Relaxed point defects in Cu3PSe4 (Pmn21)

Each is one defect in a periodic cell, named by the atoms that it adds and removes. Nearby atoms may have rearranged, and its site needn't be the most stable one. Unless it was free, the lattice is the bulk crystal's, which may come from another functional.

One interstitial H atom (Cu24HP8Se32, atomic moments summing to 0.7 μB), loosely relaxed in r2SCAN:
65
Lattice="7.6756 6.6669 -6.377 7.6756 -6.6669 -6.377 -7.6756 6.6669 -6.377" pbc="T T T"
P 7.672 5.496 -15.963
Cu 3.819 5.636 -15.925
Se 5.823 4.423 -15.188
Se 9.533 4.422 -15.2
Se 3.851 7.857 -15.043
Cu 8.038 0.757 -12.907
P 3.86 1.147 -12.787
P 11.565 1.161 -12.761
Cu 5.783 4.389 -12.785
Cu 1.944 4.48 -12.771
Cu 9.599 4.504 -12.819
P 3.854 7.793 -12.774
Cu 1.934 11.147 -12.843
Cu 0.01 7.701 -12.736
Se 5.831 2.099 -12.094
Se 1.979 2.22 -12.021
Se 9.691 2.26 -11.984
Se 3.869 5.68 -12.007
Se 2.003 8.888 -12.012
Se -0.009 5.483 -11.858
Se 7.675 5.517 -11.862
Se 0.002 12.119 -11.866
Cu 1.884 2.104 -9.658
Cu 5.82 2.13 -9.714
Cu -1.982 8.866 -9.677
Cu 3.823 -1.022 -9.567
Cu -1.861 2.14 -9.626
Cu 9.561 2.134 -9.614
P -0.003 5.519 -9.604
P 7.682 5.517 -9.594
Cu 3.854 5.63 -9.622
Cu 1.916 8.838 -9.635
P 7.635 -1.19 -9.48
Se 1.863 4.387 -8.925
Se 5.83 4.402 -8.868
Se -0.046 7.655 -8.899
Se 5.771 -2.262 -8.752
Se 9.523 -2.247 -8.774
Se 0.01 0.917 -8.768
Se 7.671 0.93 -8.753
Se -1.854 4.419 -8.844
Se 9.532 4.416 -8.841
Se 3.856 1.209 -8.697
Se -3.868 7.846 -8.69
Se 3.837 7.829 -8.666
H 1.522 6.41 -7.062
Cu 1.896 4.901 -6.584
Cu -2.053 4.485 -6.475
Cu 5.75 4.495 -6.49
Cu 7.707 -5.673 -6.414
Cu 5.689 -2.162 -6.378
Cu 0.058 1.085 -6.35
P 3.82 1.198 -6.42
Se 5.69 2.249 -5.666
Se 2 2.389 -5.706
Se 5.744 -4.44 -5.63
Se 3.799 -0.907 -5.607
Se -1.986 2.234 -5.639
Se -3.881 5.717 -5.598
Se 3.907 5.722 -5.568
Se -0.119 5.349 -5.357
Cu 1.9 2.211 -3.325
Cu 3.836 -1.032 -3.215
Cu -1.914 2.164 -3.247
Se 0.017 0.955 -2.436

Si in place of one P atom (Cu60P19Se80Si, charge -1), relaxed in r2SCAN:
160
Lattice="-15.3512 0 0 -7.6756 -6.6669 12.7539 -7.6756 13.3338 6.377" pbc="T T T"
Cu -17.26 2.166 3.096
Cu -13.448 2.18 3.108
Cu -9.586 2.161 3.099
Cu -5.766 2.183 3.107
P -15.354 -1.138 3.17
P -7.677 -1.146 3.167
Cu -11.51 -1.027 3.162
Cu -3.833 -1.029 3.162
Si -15.352 5.514 3.176
P -7.677 5.512 3.172
Cu -11.51 5.651 3.157
Cu -3.826 5.653 3.156
Se -15.352 0.985 3.937
Se -7.672 0.978 3.939
Se -17.231 4.425 3.918
Se -13.468 4.435 3.921
Se -9.537 4.432 3.913
Se -5.81 4.444 3.919
Se -7.673 7.636 3.948
Se -15.349 7.657 3.945
Se -11.515 1.176 4.085
Se -3.842 1.175 4.084
Se -19.193 7.861 4.086
Se -11.52 7.861 4.085
Cu -17.295 -2.168 6.292
Cu -13.41 -2.152 6.305
Cu -9.619 -2.171 6.29
Cu -5.733 -2.153 6.303
Cu -15.348 1.023 6.338
Cu -7.671 1.023 6.339
P -19.19 1.151 6.349
Cu -17.301 4.495 6.294
Cu -13.406 4.509 6.304
Cu -9.625 4.499 6.293
Cu -5.731 4.517 6.304
Cu -15.355 7.696 6.337
Cu -7.672 7.683 6.346
Cu -21.087 11.183 6.307
Cu -17.293 11.162 6.288
Cu -13.412 11.176 6.305
Cu -9.618 11.167 6.296
P -11.519 1.151 6.351
P -19.195 7.822 6.357
P -11.519 7.82 6.355
Se -19.186 -0.968 7.137
Se -11.509 -0.969 7.137
Se -17.33 2.236 7.105
Se -13.376 2.241 7.106
Se -9.653 2.237 7.096
Se -5.701 2.244 7.093
Se -19.187 5.704 7.146
Se -11.512 5.703 7.144
Se -21.062 8.913 7.101
Se -17.335 8.907 7.111
Se -13.377 8.91 7.106
Se -9.649 8.906 7.1
Se -19.184 12.367 7.139
Se -11.512 12.368 7.14
Se -15.358 -1.185 7.272
Se -7.681 -1.186 7.261
Se -15.357 5.482 7.258
Se -7.682 5.475 7.274
Se -15.358 12.148 7.272
Se -23.033 12.157 7.274
Cu -21.125 -4.495 9.472
Cu -17.259 -4.509 9.477
Cu -13.448 -4.489 9.48
Cu -9.578 -4.512 9.476
P -15.353 -1.146 9.545
P -7.675 -1.143 9.536
Cu -19.182 -1.018 9.533
Cu -11.507 -1.016 9.532
Cu -17.258 2.148 9.479
Cu -21.12 2.171 9.469
Cu -13.449 2.164 9.483
Cu -9.582 2.151 9.471
P -23.029 5.517 9.545
P -15.353 5.515 9.528
Cu -19.184 5.642 9.539
Cu -11.508 5.642 9.538
Cu -21.128 8.84 9.478
Cu -17.256 8.813 9.483
Cu -13.445 8.834 9.479
Cu -9.58 8.819 9.474
Se -21.163 -2.233 10.286
Se -17.212 -2.238 10.293
Se -13.488 -2.229 10.298
Se -9.535 -2.238 10.277
Se -23.022 0.978 10.313
Se -15.35 0.973 10.328
Se -21.167 4.429 10.297
Se -17.209 4.421 10.29
Se -13.491 4.429 10.296
Se -9.534 4.421 10.289
Se -23.025 7.639 10.324
Se -15.346 7.633 10.321
Se -24.884 11.088 10.29
Se -21.168 11.097 10.297
Se -17.209 11.087 10.288
Se -13.492 11.094 10.296
Se -19.194 1.189 10.46
Se -11.516 1.19 10.461
Se -19.196 7.852 10.46
Se -11.515 7.852 10.46
Cu -23.021 -5.628 12.732
Cu -15.345 -5.641 12.725
P -19.201 -5.511 12.735
P -11.512 -5.511 12.734
Cu -21.09 -2.153 12.674
Cu -17.304 -2.163 12.675
Cu -9.612 -2.168 12.658
Cu -13.406 -2.15 12.683
Cu -23.019 1.007 12.721
Cu -15.342 1.016 12.729
P -19.196 1.153 12.734
P -11.513 1.151 12.734
Cu -24.97 4.491 12.669
Cu -21.087 4.506 12.683
Cu -17.294 4.495 12.668
Cu -13.409 4.513 12.681
Cu -23.02 7.684 12.723
Cu -15.347 7.68 12.718
P -19.194 7.819 12.73
P -11.516 7.819 12.73
Se -21.05 -4.409 13.486
Se -17.331 -4.427 13.477
Se -13.375 -4.421 13.481
Se -9.657 -4.416 13.48
Se -19.194 -0.962 13.516
Se -11.503 -0.966 13.513
Se -24.999 2.233 13.48
Se -21.057 2.24 13.483
Se -17.326 2.237 13.481
Se -13.378 2.245 13.481
Se -19.187 5.699 13.512
Se -11.509 5.7 13.513
Se -25.002 8.906 13.479
Se -21.054 8.912 13.48
Se -17.327 8.902 13.476
Se -13.379 8.909 13.473
Se -23.032 -1.199 13.644
Se -15.358 -1.195 13.654
Se -23.033 5.479 13.653
Se -15.357 5.477 13.652
Cu -24.933 2.153 15.855
Cu -21.125 2.181 15.861
Cu -17.257 2.151 15.859
Cu -13.449 2.171 15.86
P -23.028 5.527 15.926
P -15.352 5.523 15.924
Cu -26.857 5.653 15.911
Cu -19.18 5.654 15.91
Se -24.888 4.433 16.663
Se -21.162 4.448 16.674
Se -17.21 4.426 16.668
Se -13.488 4.435 16.674
Se -15.347 7.645 16.704
Se -23.025 7.652 16.701
Se -26.871 7.861 16.838
Se -19.191 7.861 16.837
